Relaxed point defects in WZr2Si2 (P4/mbm)

Each is one defect in a periodic cell, named by the atoms that it adds and removes. Nearby atoms may have rearranged, and its site needn't be the most stable one. Unless it was free, the lattice is the bulk crystal's, which may come from another functional.

One Zr vacancy (Si24W12Zr23), relaxed in r2SCAN:
59
Lattice="6.6989 6.6989 0 -6.6989 6.6989 0 0 0 11.3819" pbc="T T T"
Si -4.198 5.851 0.001
Si 4.173 7.522 0.009
Si 0.883 2.552 0.054
Si -0.798 4.233 0.054
Si 2.378 5.727 0.144
Zr -1.191 2.159 1.897
Zr 4.499 5.494 1.897
Zr -2.16 5.557 1.897
Zr 2.144 7.849 1.897
Zr -4.491 7.888 1.897
Zr -1.17 8.878 1.897
Zr 1.186 11.234 1.897
Si 2.378 5.727 3.65
Si 0.883 2.552 3.74
Si -0.798 4.233 3.74
W -0.002 0.006 3.796
W -3.344 3.347 3.796
Si -4.198 5.851 3.793
W -0.011 6.72 3.818
Si 4.173 7.522 3.785
Si -2.488 7.561 3.806
Si 0.862 9.202 3.795
W -3.329 10.037 3.818
Si -0.847 10.91 3.795
Zr -1.163 2.186 5.659
Zr 1.174 4.524 5.707
Zr -2.17 5.517 5.684
Zr 4.505 5.525 5.678
Zr -4.531 7.878 5.684
Zr 2.175 7.855 5.678
Zr -1.165 8.883 5.692
Zr 1.176 11.224 5.689
Si 0.845 2.489 7.588
W 3.345 3.349 7.588
Si -0.861 4.194 7.588
Si -4.202 5.846 7.588
Si 2.502 5.852 7.588
W -0.001 6.694 7.588
W 6.698 6.698 7.588
Si -2.493 7.555 7.588
Si 4.217 7.566 7.588
Si 0.866 9.193 7.588
W 3.348 10.047 7.588
Si -0.855 10.914 7.588
Zr -1.163 2.186 9.517
Zr 1.174 4.524 9.469
Zr -2.17 5.517 9.492
Zr 4.505 5.525 9.498
Zr -4.531 7.878 9.492
Zr 2.175 7.855 9.498
Zr -1.165 8.883 9.484
Zr 1.176 11.224 9.487
W -0.002 0.006 11.38
W -3.344 3.347 11.38
W -0.011 6.72 11.358
Si -2.488 7.561 11.37
Si 0.862 9.202 11.381
W -3.329 10.037 11.358
Si -0.847 10.91 11.381

One W vacancy (Si24W11Zr24), relaxed in r2SCAN:
59
Lattice="6.6989 6.6989 0 -6.6989 6.6989 0 0 0 11.3819" pbc="T T T"
Si 0.867 2.534 0
W -3.349 3.349 0
W 3.349 3.349 0
Si -0.85 4.199 0
Si -4.165 5.832 0
Si 2.5 5.849 0
W 0 6.699 0
Si -2.5 7.549 0
Si 4.165 7.566 0
Si 0.85 9.199 0
Si -0.867 10.864 0
Zr -1.168 2.175 1.899
Zr 1.173 4.534 1.884
Zr -2.164 5.526 1.884
Zr 4.524 5.531 1.899
Zr -4.524 7.867 1.899
Zr 2.164 7.872 1.884
Zr -1.173 8.863 1.884
Zr 1.168 11.223 1.899
Si 0.855 2.485 3.798
W -3.349 3.349 3.756
W 3.349 3.349 3.756
Si -0.856 4.2 3.787
Si -4.214 5.844 3.798
Si 2.499 5.843 3.787
W 0 6.699 3.79
Si -2.499 7.554 3.787
Si 4.214 7.554 3.798
Si 0.856 9.198 3.787
Si -0.855 10.913 3.798
W 0 0 3.895
Zr -1.173 2.19 5.691
Zr 1.172 4.524 5.691
Zr -2.175 5.527 5.691
Zr 4.509 5.526 5.691
Zr -4.509 7.872 5.691
Zr 2.175 7.871 5.691
Zr -1.172 8.874 5.691
Zr 1.173 11.208 5.691
W 0 0 7.487
Si 0.855 2.485 7.584
W -3.349 3.349 7.626
W 3.349 3.349 7.626
Si -0.856 4.2 7.595
Si -4.214 5.844 7.584
Si 2.499 5.843 7.595
W 0 6.699 7.592
Si -2.499 7.554 7.595
Si 4.214 7.554 7.584
Si 0.856 9.198 7.595
Si -0.855 10.913 7.584
Zr -1.168 2.175 9.483
Zr 1.173 4.534 9.498
Zr -2.164 5.526 9.498
Zr 4.524 5.531 9.483
Zr -4.524 7.867 9.483
Zr 2.164 7.872 9.498
Zr -1.173 8.863 9.498
Zr 1.168 11.223 9.483

One Si vacancy (Si23W12Zr24), relaxed in r2SCAN:
59
Lattice="6.6989 6.6989 0 -6.6989 6.6989 0 0 0 11.3819" pbc="T T T"
W 0.003 0.004 0
Si 0.871 2.507 0
W -3.346 3.352 0
Si -0.843 4.22 0
Si -4.216 5.833 0
W -0.032 6.71 0
Si -2.502 7.546 0
Si 4.153 7.502 0
Si 0.857 9.178 0
W -3.338 10.016 0
Si -0.871 10.905 0
Zr 1.201 4.55 1.829
Zr -1.175 2.175 1.861
Zr -2.184 5.526 1.883
Zr 4.517 5.523 1.88
Zr -4.523 7.864 1.883
Zr 2.173 7.867 1.88
Zr -1.175 8.873 1.887
Zr 1.167 11.216 1.886
Si 0.859 2.507 3.773
Si -0.842 4.209 3.773
Si -4.209 5.839 3.79
Si 2.495 5.844 3.761
W 0.001 6.705 3.784
W 6.692 6.7 3.767
Si -2.494 7.554 3.796
Si 4.21 7.56 3.789
Si 0.864 9.192 3.787
W -3.343 10.049 3.784
W 3.351 10.042 3.767
Si -0.856 10.913 3.787
Zr -1.161 2.188 5.691
Zr 1.175 4.525 5.691
Zr -2.171 5.525 5.691
Zr 4.512 5.528 5.691
Zr -4.524 7.877 5.691
Zr 2.178 7.862 5.691
Zr -1.167 8.881 5.691
Zr 1.168 11.216 5.691
Si 0.859 2.507 7.609
Si -0.842 4.209 7.609
Si -4.209 5.839 7.592
Si 2.495 5.844 7.621
W 0.001 6.705 7.598
W 6.692 6.7 7.615
Si -2.494 7.554 7.586
Si 4.21 7.56 7.593
Si 0.864 9.192 7.594
W -3.343 10.049 7.598
W 3.351 10.042 7.615
Si -0.856 10.913 7.594
Zr -1.175 2.175 9.521
Zr -2.184 5.526 9.499
Zr 4.517 5.523 9.502
Zr -4.523 7.864 9.499
Zr 2.173 7.867 9.502
Zr -1.175 8.873 9.495
Zr 1.167 11.216 9.495
Zr 1.201 4.55 9.553
